Relaxed structures from a DFT study of a proton bound to O at the 180° domain wall on (11-20) in R3c LiNbO3

They can include metastable forms and reference structures, such as a clean host or a free molecule. Learned potentials proposed many of the starting structures, and made any amorphous part.

The defect with the wall at one place (HLi44Nb44O132, charge +1), relaxed in r2SCAN+rVV10:
221
Lattice="9.2254 2.9541 0 -9.2254 5.9081 0 4.6119 1.4767 28.1051" pbc="T T T"
O -1.574 2.237 0.299
O 3.043 4.891 0.341
O -6.187 5.214 0.294
O -1.568 7.845 0.337
O 3.144 2.042 0.628
O -1.469 4.986 0.627
Nb -2.833 3.542 1.332
Nb 4.09 3.533 1.256
Li 0.193 3.581 1.347
Li 7.031 3.563 1.313
Nb -7.425 6.465 1.314
Li -4.441 6.537 1.327
Nb -0.52 6.483 1.253
Li 2.439 6.526 1.302
O 5.462 4.992 1.956
O 0.845 7.939 1.956
O 5.451 2.278 2.208
O 0.837 5.231 2.212
O 0.868 1.93 2.261
O -3.752 4.898 2.26
O -1.434 3.39 2.819
O -6.048 6.346 2.829
O 3.173 3.752 2.925
O -1.444 6.701 2.923
O 7.78 3.504 3.162
O 3.17 6.463 3.163
Nb -0.53 2.029 3.83
Li 2.479 2.075 3.822
Li -2.124 5.03 3.834
Nb 1.771 4.993 3.846
Li 4.755 4.986 3.847
Nb -2.844 7.943 3.844
Li 0.14 7.938 3.846
Nb -5.155 4.989 3.85
O 0.867 3.491 4.502
O -3.749 6.444 4.506
O 0.869 0.777 4.739
O -3.741 3.736 4.733
O 5.506 3.395 4.83
O 0.894 6.352 4.833
O 3.2 4.87 5.386
O -1.415 7.823 5.385
O -1.439 2.252 5.472
O -6.057 5.198 5.485
O 3.177 2.008 5.711
O -1.433 4.965 5.712
Nb -2.837 3.511 6.388
Nb 4.079 3.509 6.376
Li 7.061 3.505 6.376
Li 0.171 3.552 6.4
Nb -7.456 6.471 6.396
Li -4.437 6.508 6.409
Nb -0.534 6.467 6.378
Li 2.444 6.455 6.382
O 5.474 4.982 7.05
O 0.858 7.938 7.055
O 5.483 2.272 7.293
O 0.87 5.226 7.293
O 0.876 1.919 7.39
O -3.735 4.868 7.388
O -1.437 3.4 7.948
O -6.049 6.354 7.948
O 3.146 3.742 8.008
O -1.467 6.696 8.009
O 7.774 3.501 8.257
O 3.161 6.453 8.257
Nb -0.512 2.033 8.915
Li 2.496 2.085 8.89
Nb -5.12 4.984 8.909
Li -2.119 5.038 8.888
Li 4.754 5.046 8.916
Li 0.14 8.001 8.919
Nb 1.793 5 8.963
Nb -2.819 7.955 8.964
O 0.838 3.513 9.59
O -3.775 6.468 9.588
O 5.364 3.41 9.876
O 9.962 3.729 9.918
O 0.752 6.364 9.876
O 5.35 6.683 9.918
O 3.074 4.84 10.511
O -1.54 7.795 10.512
O 7.678 5.162 10.553
O 3.067 8.116 10.55
O 2.975 2.102 10.839
O -1.64 5.058 10.839
Nb -7.205 6.516 11.449
Li 1.324 3.536 11.533
Li 8.283 3.519 11.507
Nb -2.594 3.566 11.454
Nb 4.323 3.59 11.503
Li -3.288 6.492 11.531
Nb -0.288 6.541 11.504
Li 3.669 6.474 11.503
O 5.259 5.077 12.168
O 0.646 8.031 12.168
O 0.669 1.882 12.422
O -3.944 4.838 12.421
O 5.248 2.221 12.479
O 0.632 5.173 12.476
O 2.933 3.703 13.037
O -1.678 6.657 13.043
O -1.685 3.344 13.141
O -6.297 6.298 13.141
O 7.567 3.593 13.381
O 2.952 6.55 13.375
Li 3.625 2.066 14.018
Li -0.986 5.017 14.024
Nb 2.039 5.057 14.025
Li 5.966 5.081 14.037
Nb 8.957 5.069 14.036
Nb -2.578 8.011 14.025
Li 1.355 8.038 14.036
Nb 4.34 8.025 14.035
O 0.612 3.626 14.71
O -3.998 6.577 14.71
O 5.248 3.393 14.938
O 0.636 6.35 14.937
O 9.829 3.72 15.054
O 5.217 6.675 15.05
O 7.527 5.183 15.614
O 2.916 8.136 15.616
O 2.913 4.84 15.686
O -1.707 7.793 15.702
O 2.929 2.14 15.933
O -1.689 5.101 15.956
Li 1.329 3.579 16.579
Nb 4.354 3.571 16.575
Li 8.248 3.567 16.593
Li -3.287 6.53 16.58
Nb -0.267 6.542 16.566
Li 3.63 6.515 16.587
Nb 6.636 6.521 16.575
Nb 2.033 9.481 16.58
O 5.204 5.099 17.258
O 0.606 8.053 17.272
O 9.841 4.873 17.514
O 5.234 7.832 17.514
O 5.234 2.236 17.578
O 0.615 5.21 17.582
O 2.921 3.708 18.169
O 7.494 6.311 18.248
O -1.623 6.687 18.255
O 2.901 9.293 18.252
O 7.523 3.631 18.503
O 2.91 6.58 18.499
Nb 2.034 5.03 19.117
Nb 8.946 5.058 19.145
Nb 4.34 8.012 19.146
Li 3.627 2.086 19.16
Nb 6.619 2.126 19.172
Li -1.108 4.922 19.174
Li 5.929 5.074 19.151
Li 1.452 8.112 19.157
H -0.183 6.723 19.348
O 0.567 3.663 19.802
O -4.024 6.593 19.819
O 0.507 6.465 19.999
O 5.194 3.407 20.06
O 9.821 3.736 20.161
O 5.211 6.685 20.155
O 7.516 5.215 20.734
O 2.894 8.166 20.727
O 2.86 4.895 20.799
O -1.72 7.843 20.819
O 2.895 2.162 21.048
O -1.717 5.114 21.057
Li 1.307 3.599 21.702
Nb 4.313 3.598 21.721
Li 8.24 3.615 21.702
Li -3.366 6.544 21.723
Li 3.608 6.549 21.712
Nb 6.633 6.541 21.722
Nb 2.026 9.504 21.719
Nb -0.408 6.57 21.913
O 5.199 5.118 22.38
O 0.597 8.061 22.4
O 9.82 4.869 22.628
O 5.205 7.825 22.634
O 5.201 2.258 22.694
O 0.604 5.208 22.668
O 2.889 3.736 23.265
O -1.737 6.673 23.295
O 7.517 6.35 23.381
O 2.915 9.312 23.373
O 7.526 3.629 23.595
O 2.906 6.591 23.61
Li 3.6 2.14 24.263
Nb 6.563 2.213 24.345
Li -0.992 5.049 24.332
Nb 2.032 5.081 24.288
Li 5.899 5.087 24.284
Nb 8.936 5.075 24.275
Li 1.328 8.002 24.311
Nb 4.324 8.038 24.282
O 0.614 3.625 24.929
O -3.991 6.575 24.944
O 5.223 3.38 25.17
O 0.599 6.311 25.169
O 9.835 3.732 25.282
O 5.219 6.686 25.288
O 7.53 5.185 25.842
O 2.913 8.142 25.84
O 2.964 4.847 25.9
O -1.654 7.806 25.891
O 12.171 5.091 26.143
O 7.55 8.043 26.168
Li 1.315 3.531 26.806
Li 8.254 3.553 26.789
Nb 11.229 3.602 26.816
Li -3.256 6.47 26.818
Li 3.622 6.509 26.779
Nb 6.61 6.543 26.817
Nb 4.28 3.563 26.93
Nb -0.291 6.521 26.868
O 5.261 5.062 27.482
O 0.65 8.026 27.475
O 5.375 2.217 27.761
O 9.984 4.856 27.809
O 0.765 5.178 27.769
O 5.365 7.802 27.814

The defect with the wall at one place (HLi44Nb44O132, charge +1), relaxed in r2SCAN+rVV10:
221
Lattice="9.2254 2.9541 0 -9.2254 5.9081 0 4.6119 1.4767 28.1051" pbc="T T T"
O -1.565 2.266 0.294
O 3.043 4.898 0.336
O -6.182 5.215 0.295
O -1.568 7.851 0.34
O 3.149 2.047 0.625
O -1.463 5.005 0.625
Nb 4.092 3.547 1.237
Nb -0.497 6.501 1.207
Nb -2.811 3.518 1.291
Li 0.181 3.566 1.324
Li 7.057 3.591 1.289
Nb -7.424 6.467 1.292
Li -4.438 6.52 1.319
Li 2.464 6.538 1.297
O 5.474 4.98 1.947
O 0.858 7.935 1.959
O 5.451 2.267 2.211
O 0.835 5.223 2.209
O 0.885 1.929 2.265
O -3.728 4.884 2.263
O -1.419 3.389 2.82
O -6.032 6.343 2.82
O 3.194 3.755 2.928
O -1.425 6.707 2.932
O 7.786 3.501 3.159
O 3.179 6.45 3.167
Nb -0.52 2.033 3.814
Li 2.484 2.069 3.803
Nb -5.134 4.991 3.82
Li -2.103 5.007 3.813
Nb 1.772 4.986 3.822
Li 4.783 4.993 3.805
Nb -2.799 7.895 3.789
Li 0.185 7.928 3.839
O 0.893 3.478 4.499
O -3.723 6.436 4.502
O 0.886 0.759 4.734
O -3.725 3.712 4.73
O 5.529 3.385 4.833
O 0.911 6.332 4.843
O 3.212 4.864 5.409
O -1.405 7.822 5.405
O -1.401 2.246 5.472
O -6.021 5.203 5.468
O 3.205 2.007 5.712
O -1.408 4.956 5.717
Nb 4.16 3.507 6.275
Nb -2.825 3.514 6.376
Li 0.156 3.5 6.376
Li 7.131 3.525 6.381
Nb -7.447 6.472 6.384
Li -4.435 6.458 6.395
Nb -0.53 6.478 6.376
Li 2.482 6.497 6.36
O 0.9 7.907 7.049
O 5.524 4.952 7.055
O 5.51 2.22 7.303
O 0.902 5.171 7.298
O 0.924 1.906 7.385
O -3.69 4.858 7.372
O -1.388 3.373 7.944
O -5.996 6.313 7.93
O 3.23 3.676 8.033
O -1.399 6.669 8.043
O 7.82 3.472 8.284
O 3.228 6.412 8.262
Nb 1.909 4.838 8.825
Li 2.528 1.95 8.938
Nb -5.111 4.977 8.926
Li -2.082 4.985 8.943
Li 0.046 7.993 8.874
Nb -0.527 2.036 8.952
Li 4.884 4.997 8.953
Nb -2.848 7.937 8.952
O 0.89 3.511 9.627
O -3.736 6.428 9.629
O 10.137 3.727 9.848
O 5.542 6.683 9.845
O 5.524 3.379 9.942
O 1 6.447 9.872
H 1.691 7.142 9.968
O 3.219 4.852 10.508
O -1.398 7.808 10.511
O 3.111 8.065 10.532
O 7.813 5.191 10.589
O 3.225 1.986 10.833
O -1.35 4.975 10.826
Nb 4.091 3.518 11.515
Li 7.096 3.519 11.496
Li 0.184 3.573 11.517
Nb 11.004 3.558 11.527
Li -4.416 6.507 11.537
Nb 6.408 6.492 11.518
Li 2.593 6.38 11.609
Nb -0.533 6.5 11.556
O 5.497 4.985 12.161
O 0.875 7.938 12.165
O 5.519 2.27 12.422
O 0.935 5.247 12.404
O 0.897 1.94 12.485
O -3.705 4.885 12.478
O -1.396 3.401 13.049
O -6.008 6.331 13.025
O 3.182 3.72 13.15
O -1.438 6.668 13.166
O 7.808 3.492 13.389
O 3.221 6.434 13.42
Li 2.468 2.029 14.061
Nb 6.387 2.075 14.094
Li -2.154 4.981 14.065
Nb 1.783 5.006 14.088
Nb 8.69 5 14.071
Li 4.795 5.058 14.077
Li 0.197 8.011 14.091
Nb 4.098 7.957 14.077
O 0.856 3.52 14.726
O -3.755 6.481 14.729
O 10.11 3.778 14.958
O 5.504 6.732 14.961
O 5.486 3.422 15.067
O 0.877 6.365 15.062
O 3.172 4.897 15.631
O -1.432 7.856 15.623
O 7.75 5.235 15.682
O 3.141 8.198 15.676
O 3.161 2.046 15.934
O -1.451 4.997 15.934
Nb 4.094 3.529 16.615
Li 0.135 3.598 16.603
Li 7.099 3.584 16.579
Nb -0.511 6.479 16.601
Li 2.484 6.541 16.571
Li -4.48 6.555 16.603
Nb 11.011 3.564 16.657
Nb 6.401 6.513 16.663
O 5.445 5.019 17.267
O 0.837 7.973 17.26
O 5.344 2.282 17.591
O 9.96 4.912 17.553
O 0.73 5.236 17.592
O 5.349 7.867 17.552
O 3.049 3.712 18.232
O 7.683 6.351 18.182
O -1.558 6.67 18.225
O 3.07 9.303 18.182
O 7.575 3.611 18.517
O 2.963 6.564 18.515
Nb -2.598 8.029 19.148
Li 3.664 2.075 19.195
Li -0.95 5.033 19.191
Li 5.92 5.034 19.223
Nb 2.01 5.08 19.151
Nb 8.925 5.088 19.202
Li 1.306 7.99 19.216
Nb 4.313 8.042 19.197
O 0.642 3.622 19.848
O -3.969 6.575 19.846
O 5.267 3.376 20.096
O 0.654 6.332 20.096
O 9.852 3.72 20.154
O 5.239 6.675 20.155
O 7.537 5.21 20.714
O 2.926 8.162 20.713
O 2.935 4.854 20.813
O -1.677 7.807 20.812
O 2.94 2.14 21.052
O -1.674 5.096 21.054
Li 1.357 3.614 21.73
Nb 4.34 3.606 21.733
Li 8.24 3.572 21.706
Nb 11.257 3.608 21.719
Li 3.632 6.527 21.709
Li -3.26 6.566 21.733
Nb -0.275 6.561 21.736
Nb 6.639 6.567 21.722
O 5.24 5.109 22.393
O 0.628 8.063 22.394
O 9.854 4.87 22.623
O 5.239 7.821 22.631
O 5.218 2.249 22.719
O 0.604 5.203 22.718
O 2.91 3.724 23.273
O -1.702 6.68 23.274
O 7.546 6.342 23.368
O 2.936 9.3 23.367
O 7.549 3.63 23.6
O 2.934 6.583 23.602
Li 3.663 2.136 24.263
Nb 6.647 2.131 24.268
Li 5.931 5.043 24.282
Li -0.951 5.088 24.263
Nb 2.035 5.082 24.266
Nb 8.954 5.082 24.268
Li 1.323 7.997 24.288
Nb 4.334 8.04 24.281
O 0.636 3.611 24.941
O -3.975 6.568 24.943
O 5.245 3.369 25.181
O 0.63 6.32 25.181
O 9.848 3.726 25.277
O 5.235 6.681 25.284
O 7.55 5.183 25.841
O 2.934 8.143 25.84
O 2.968 4.844 25.896
O -1.646 7.798 25.898
O 12.182 5.088 26.149
O 7.565 8.039 26.148
Li 1.365 3.543 26.804
Li 8.237 3.542 26.777
Nb 11.23 3.607 26.798
Li -3.237 6.501 26.801
Li 3.616 6.498 26.77
Nb 6.629 6.545 26.788
Nb 4.326 3.585 26.856
Nb -0.286 6.537 26.854
O 5.273 5.08 27.479
O 0.661 8.028 27.479
O 5.37 2.225 27.768
O 9.992 4.858 27.81
O 0.757 5.177 27.766
O 5.376 7.823 27.811

The defect with the wall at one place (HLi44Nb44O132, charge +1), relaxed in r2SCAN+rVV10:
221
Lattice="9.2254 2.9541 0 -9.2254 5.9081 0 4.6119 1.4767 28.1051" pbc="T T T"
O -1.582 2.264 0.299
O 3.04 4.898 0.338
O -6.194 5.217 0.297
O -1.571 7.851 0.339
O 3.134 2.046 0.626
O -1.481 5.001 0.627
Nb 4.082 3.54 1.245
Nb -0.525 6.492 1.239
Nb -2.82 3.507 1.291
Li 0.182 3.567 1.325
Li 7.046 3.578 1.294
Nb -7.437 6.465 1.296
Li -4.435 6.523 1.319
Li 2.434 6.533 1.294
O 5.458 4.983 1.958
O 0.845 7.937 1.959
O 5.439 2.27 2.207
O 0.826 5.225 2.208
O 0.865 1.928 2.27
O -3.749 4.883 2.271
O -1.437 3.396 2.827
O -6.05 6.348 2.828
O 3.17 3.756 2.924
O -1.444 6.711 2.926
O 7.771 3.508 3.162
O 3.159 6.462 3.164
Nb -0.537 2.04 3.816
Li 2.474 2.081 3.808
Nb -5.139 4.991 3.805
Li -2.131 5.029 3.811
Nb 1.759 4.993 3.832
Li 4.752 4.983 3.833
Nb -2.847 7.938 3.824
Li 0.135 7.933 3.834
O 0.869 3.486 4.502
O -3.745 6.444 4.505
O 0.863 0.765 4.744
O -3.749 3.723 4.741
O 5.501 3.393 4.833
O 0.887 6.346 4.834
O 3.193 4.873 5.39
O -1.422 7.832 5.391
O -1.433 2.256 5.476
O -6.043 5.207 5.48
O 3.174 2.011 5.714
O -1.443 4.969 5.712
Nb -2.839 3.508 6.379
Li 0.161 3.542 6.37
Nb 4.08 3.517 6.353
Li 7.057 3.515 6.36
Nb -7.434 6.434 6.362
Li -4.434 6.492 6.393
Nb -0.555 6.479 6.373
Li 2.451 6.465 6.367
O 5.479 4.976 7.053
O 0.869 7.922 7.057
O 5.475 2.258 7.294
O 0.859 5.211 7.287
O 0.893 1.908 7.382
O -3.736 4.868 7.389
O -1.427 3.39 7.949
O 3.157 3.744 8.012
O -6.044 6.34 7.964
O -1.461 6.693 8.018
O 7.771 3.492 8.25
O 3.163 6.451 8.277
Nb -0.473 2.013 8.852
Li 2.54 2.072 8.884
Nb -5.111 4.976 8.909
Li -2.132 5.027 8.898
Nb 1.778 4.966 8.922
Li 4.751 5.05 8.917
Li 0.153 7.965 8.934
Nb 6.38 2.06 8.956
O 0.836 3.501 9.594
O -3.77 6.476 9.608
O 5.364 3.414 9.89
O 9.979 3.714 9.912
O 0.823 6.349 9.924
O 5.421 6.7 9.881
O 3.063 4.834 10.524
O 7.712 5.152 10.543
O -1.53 7.799 10.509
O 3.13 8.123 10.615
O 2.985 2.116 10.84
O -1.625 5.053 10.847
Nb -2.573 3.498 11.408
Li 2.544 6.45 11.441
Nb 2.002 0.668 11.467
Li 8.299 3.52 11.495
Li 1.307 3.559 11.534
Nb 4.313 3.655 11.528
Nb -0.354 6.535 11.507
Li -3.241 6.577 11.55
H -4.781 4.959 11.685
O 0.679 8.003 12.142
O 5.329 5.078 12.187
O -4.041 4.925 12.342
O 0.66 1.896 12.42
O 5.234 2.248 12.494
O 0.69 5.212 12.454
O -1.693 6.672 13.043
O -1.694 3.398 13.136
O 2.943 3.732 13.056
O -6.305 6.319 13.146
O 7.569 3.614 13.37
O 2.916 6.573 13.383
Li 3.627 2.102 14.01
Nb 6.626 2.148 14.033
Li 1.267 8.049 14.045
Li -1.019 5.05 14.053
Nb 2.023 5.075 14.069
Li 5.956 5.115 14.061
Nb 8.93 5.099 14.051
Nb 4.227 8.048 14.2
O 0.61 3.647 14.716
O -4.002 6.571 14.717
O 5.239 3.4 14.956
O 9.817 3.752 15.045
O 0.61 6.352 14.952
O 5.219 6.688 15.02
O 7.516 5.209 15.61
O 2.89 8.148 15.636
O 2.915 4.874 15.711
O -1.707 7.82 15.681
O 2.917 2.153 15.93
O -1.703 5.112 15.943
Li 1.319 3.621 16.622
Nb 4.342 3.589 16.613
Li 8.214 3.587 16.594
Nb 11.204 3.655 16.647
Li -3.262 6.551 16.619
Nb -0.279 6.552 16.607
Nb 6.646 6.551 16.618
Li 3.618 6.518 16.66
O 5.216 5.116 17.266
O 0.597 8.074 17.268
O 9.832 4.886 17.514
O 5.208 7.824 17.505
O 5.214 2.253 17.592
O 0.598 5.215 17.594
O 2.906 3.731 18.165
O -1.71 6.69 18.164
O 2.908 9.314 18.249
O 7.528 6.36 18.257
O 7.521 3.643 18.496
O 2.904 6.596 18.509
Li 3.641 2.122 19.171
Li -0.979 5.081 19.162
Nb 2.031 5.068 19.171
Li 5.926 5.059 19.171
Nb 8.935 5.064 19.2
Nb -2.578 8.027 19.171
Li 1.324 8.003 19.17
Nb 4.343 8.018 19.172
O 0.608 3.629 19.827
O -4.004 6.588 19.822
O 5.213 3.392 20.064
O 0.599 6.343 20.067
O 9.832 3.725 20.15
O 5.221 6.682 20.151
O 7.526 5.205 20.729
O 2.915 8.163 20.728
O 2.92 4.877 20.808
O -1.691 7.833 20.808
O 2.908 2.155 21.055
O -1.705 5.108 21.055
Li 1.339 3.578 21.734
Nb 4.341 3.585 21.729
Li 8.251 3.584 21.732
Li -3.282 6.535 21.729
Nb -0.271 6.539 21.73
Li 3.636 6.543 21.722
Nb 6.643 6.552 21.733
Nb 2.04 9.497 21.729
O 5.23 5.103 22.383
O 0.617 8.058 22.384
O 9.83 4.857 22.63
O 5.22 7.811 22.632
O 5.218 2.239 22.703
O 0.605 5.192 22.703
O 2.908 3.73 23.268
O -1.705 6.682 23.268
O 7.542 6.352 23.374
O 2.931 9.307 23.375
O 7.53 3.632 23.607
O 2.918 6.586 23.606
Li 3.65 2.135 24.272
Li 5.926 5.035 24.289
Li -0.959 5.088 24.274
Nb 2.032 5.077 24.273
Nb 8.946 5.074 24.282
Nb -2.58 8.029 24.273
Li 1.312 7.99 24.292
Nb 4.329 8.029 24.288
O 0.633 3.611 24.939
O -3.979 6.565 24.94
O 5.229 3.361 25.179
O 0.615 6.313 25.179
O 9.84 3.719 25.281
O 5.226 6.673 25.282
O 7.539 5.186 25.842
O 2.927 8.142 25.842
O 2.962 4.846 25.9
O -1.651 7.8 25.899
O 7.554 8.042 26.15
O 12.168 5.089 26.15
Li 1.351 3.535 26.807
Li 8.229 3.548 26.782
Nb 11.226 3.602 26.808
Li -3.26 6.489 26.809
Li 3.615 6.503 26.782
Nb 6.616 6.552 26.804
Nb 4.319 3.578 26.854
Nb -0.296 6.532 26.857
O 5.266 5.069 27.482
O 0.654 8.023 27.48
O 5.357 2.22 27.769
O 9.981 4.853 27.81
O 0.744 5.174 27.769
O 5.366 7.809 27.811

The defect with the wall at one place (HLi44Nb44O132, charge +1), relaxed in r2SCAN+rVV10:
221
Lattice="9.2254 2.9541 0 -9.2254 5.9081 0 4.6119 1.4767 28.1051" pbc="T T T"
O -1.581 2.262 0.297
O 3.038 4.897 0.34
O -6.192 5.216 0.294
O -1.575 7.851 0.341
O 3.133 2.046 0.627
O -1.481 5 0.627
Nb 4.082 3.541 1.241
Nb -0.529 6.494 1.239
Nb -2.821 3.507 1.295
Li 0.174 3.565 1.324
Li 7.046 3.579 1.296
Nb -7.441 6.468 1.297
Li -4.442 6.521 1.319
Li 2.432 6.536 1.292
O 5.459 4.979 1.958
O 0.847 7.933 1.958
O 5.434 2.267 2.213
O 0.822 5.222 2.212
O 0.863 1.926 2.264
O -3.751 4.881 2.266
O -1.438 3.393 2.825
O -6.05 6.347 2.825
O 3.174 3.758 2.93
O -1.44 6.711 2.931
O 7.767 3.502 3.168
O 3.154 6.458 3.167
Nb -0.543 2.038 3.822
Li 2.479 2.081 3.809
Nb -5.144 4.99 3.807
Li -2.128 5.029 3.814
Nb 1.76 4.986 3.827
Li 4.756 4.973 3.834
Nb -2.852 7.936 3.826
Li 0.137 7.926 3.83
O 0.873 3.479 4.499
O -3.741 6.434 4.506
O 0.864 0.758 4.733
O -3.753 3.712 4.734
O 5.5 3.38 4.847
O 0.886 6.335 4.847
O 3.188 4.87 5.407
O -1.425 7.824 5.409
O -1.428 2.253 5.475
O -6.045 5.206 5.471
O 3.177 2.012 5.717
O -1.433 4.962 5.724
Nb -2.86 3.521 6.38
Li 0.154 3.538 6.367
Nb 4.071 3.524 6.369
Li 7.055 3.528 6.365
Nb -7.445 6.448 6.359
Li -4.452 6.476 6.393
Nb -0.545 6.479 6.373
Li 2.46 6.474 6.374
O 5.492 4.961 7.059
O 0.879 7.919 7.058
O 5.484 2.241 7.312
O 0.873 5.197 7.311
O 0.889 1.914 7.369
O -3.726 4.861 7.382
O -1.42 3.379 7.948
O -6.031 6.338 7.937
O 3.183 3.716 8.044
O -1.433 6.673 8.044
O 7.794 3.483 8.265
O 3.18 6.434 8.273
Nb -0.494 2.021 8.857
Li 2.479 2.018 8.927
Nb -5.166 4.993 8.937
Li -2.159 4.988 8.924
Nb 1.784 4.966 8.935
Li 4.774 5.009 8.941
Nb -2.838 7.92 8.94
Li 0.179 7.951 8.955
O 0.864 3.486 9.614
O -3.76 6.445 9.614
O 10.098 3.725 9.845
O 5.477 6.699 9.868
O 5.508 3.387 9.963
O 0.89 6.332 9.962
O 3.187 4.87 10.508
O -1.422 7.816 10.5
O 7.773 5.178 10.566
O 3.145 8.169 10.574
O 3.148 2.016 10.814
O -1.436 4.962 10.808
Li 7.146 3.487 11.431
Nb 6.485 6.351 11.44
Li 2.514 6.505 11.427
Nb 4.108 3.49 11.453
Nb 10.979 3.527 11.527
Li 0.202 3.573 11.485
Nb -0.493 6.445 11.45
Li -4.571 6.509 11.471
O 5.423 5.02 12.177
O 0.809 7.952 12.174
O 0.754 1.932 12.445
O 5.334 2.258 12.479
O -3.701 4.995 12.464
O 0.731 5.221 12.497
H -2.935 5.567 12.733
O -1.523 3.377 13.064
O 3.058 3.695 13.103
O -6.134 6.307 13.05
O -1.636 6.595 13.083
O 7.604 3.571 13.372
O 3.022 6.534 13.357
Nb 6.624 2.131 14.03
Nb 2.051 5.058 14.01
Li 3.667 2.069 14.052
Li -0.872 5.025 14.08
Li 5.887 5.062 14.106
Nb 8.917 5.101 14.091
Li 1.202 7.996 14.116
Nb 4.198 8.049 14.203
O 0.66 3.616 14.73
O -3.975 6.555 14.72
O 5.277 3.367 14.977
O 9.843 3.715 15.042
O 0.67 6.325 14.98
O 5.232 6.669 15.036
O 7.53 5.198 15.588
O 2.899 8.144 15.625
O 2.933 4.848 15.697
O -1.679 7.792 15.687
O 2.943 2.132 15.929
O -1.666 5.091 15.931
Li 1.345 3.649 16.613
Nb 4.34 3.596 16.62
Li 8.202 3.565 16.595
Li 3.616 6.495 16.639
Li -3.254 6.566 16.616
Nb -0.264 6.553 16.612
Nb 6.636 6.568 16.598
Nb 11.192 3.672 16.654
O 5.227 5.106 17.27
O 0.611 8.066 17.281
O 9.841 4.888 17.507
O 5.231 7.826 17.504
O 5.214 2.249 17.602
O 0.6 5.206 17.61
O 2.909 3.722 18.166
O 7.528 6.343 18.239
O -1.705 6.678 18.165
O 2.915 9.3 18.245
O 7.531 3.631 18.491
O 2.918 6.585 18.503
Li 3.652 2.115 19.169
Li -0.976 5.07 19.151
Nb 2.034 5.067 19.169
Li 5.935 5.059 19.164
Nb 8.929 5.067 19.202
Nb -2.575 8.019 19.164
Li 1.332 8.003 19.175
Nb 4.346 8.015 19.168
O 0.608 3.624 19.828
O -4.002 6.581 19.825
O 5.22 3.389 20.067
O 9.834 3.727 20.146
O 0.609 6.342 20.069
O 5.223 6.679 20.149
O 7.528 5.202 20.723
O 2.917 8.159 20.724
O 2.92 4.872 20.808
O -1.69 7.827 20.807
O 2.912 2.151 21.053
O -1.701 5.102 21.051
Li 1.344 3.578 21.736
Nb 4.343 3.583 21.726
Li 8.25 3.578 21.73
Li -3.278 6.537 21.729
Nb -0.27 6.537 21.727
Li 3.635 6.538 21.72
Nb 6.643 6.551 21.732
Nb 2.041 9.494 21.725
O 5.232 5.102 22.382
O 0.618 8.057 22.381
O 9.833 4.855 22.629
O 5.223 7.809 22.63
O 5.217 2.237 22.703
O 0.605 5.191 22.703
O 2.907 3.728 23.267
O -1.705 6.681 23.266
O 7.543 6.35 23.371
O 2.932 9.304 23.373
O 7.531 3.631 23.607
O 2.919 6.585 23.605
Li 3.651 2.135 24.27
Li 5.924 5.031 24.288
Li -0.957 5.089 24.273
Nb 2.032 5.075 24.274
Nb 8.947 5.072 24.28
Nb -2.58 8.027 24.273
Li 1.309 7.986 24.289
Nb 4.329 8.028 24.285
O 0.634 3.608 24.939
O -3.979 6.561 24.939
O 5.229 3.357 25.178
O 0.615 6.31 25.178
O 9.84 3.717 25.282
O 5.227 6.671 25.281
O 7.54 5.185 25.843
O 2.93 8.14 25.843
O 2.963 4.844 25.898
O -1.649 7.798 25.897
O 7.553 8.04 26.15
O 12.166 5.087 26.151
Li 1.353 3.533 26.808
Li 8.228 3.545 26.782
Nb 11.226 3.599 26.805
Li -3.258 6.487 26.81
Li 3.615 6.499 26.784
Nb 6.614 6.55 26.802
Nb 4.319 3.575 26.856
Nb -0.295 6.529 26.86
O 5.265 5.068 27.481
O 0.654 8.022 27.48
O 5.357 2.216 27.767
O 9.979 4.853 27.814
O 0.746 5.17 27.769
O 5.365 7.806 27.814
